Relaxed structures from a DFT study of the gas-phase ligand exchange RhCp(CO)2 + Al(CH3)3 → Rh(CH3)(CO)2 + Al(CH3)2Cp

They can include metastable forms and fragments. Learned potentials proposed many of the starting structures.

The reactants' complex (1 Al, 10 C, 14 H, 2 O and 1 Rh atoms, singlet), relaxed in ωB97X-D3(BJ):
28
pbc="F F F"
Rh 0.938 0.876 -0.347
C 0.026 1.152 1.704
H -0.752 0.502 2.093
C -0.164 2.321 0.914
H -1.128 2.74 0.626
C 1.13 2.927 0.667
H 1.304 3.854 0.121
C 2.108 2.084 1.214
H 3.187 2.231 1.174
C 1.43 0.948 1.809
H 1.912 0.121 2.33
C 2.057 -0.501 -0.963
O 2.77 -1.32 -1.307
C 0.146 1.135 -2.031
O -0.334 1.336 -3.044
Al -0.833 -1.212 -0.359
C -2.541 -0.23 -0.179
H -2.696 0.274 0.79
H -2.669 0.531 -0.97
H -3.38 -0.941 -0.3
C -0.153 -2.27 1.168
H -0.691 -3.236 1.205
H -0.28 -1.804 2.16
H 0.917 -2.521 1.058
C -0.59 -2.089 -2.115
H -0.823 -1.45 -2.983
H 0.411 -2.522 -2.276
H -1.301 -2.935 -2.159

An intermediate (1 Al, 10 C, 14 H, 2 O and 1 Rh atoms, singlet), relaxed in ωB97X-D3(BJ):
28
pbc="F F F"
Rh 1.664 0.317 -0.43
C -0.459 2.602 0.551
H -0.607 3.531 -0.003
C -1.449 1.708 0.925
H -2.517 1.812 0.724
C -0.84 0.564 1.546
H -1.351 -0.114 2.238
C 0.578 0.848 1.624
H 1.262 0.325 2.294
C 0.806 2.086 0.974
H 1.743 2.649 0.98
C 2.365 -0.81 -1.743
O 2.751 -1.535 -2.532
C 3.28 0.29 0.561
O 4.238 0.257 1.176
Al -0.719 -0.844 -0.059
C -0.071 0.455 -1.723
H -1.018 0.935 -1.423
H 0.479 1.274 -2.22
H -0.281 -0.299 -2.497
C 0.233 -2.484 0.477
H 1.118 -2.319 1.113
H 0.575 -3.045 -0.412
H -0.452 -3.157 1.024
C -2.546 -1.189 -0.697
H -3.128 -1.705 0.088
H -3.111 -0.286 -0.983
H -2.542 -1.863 -1.572
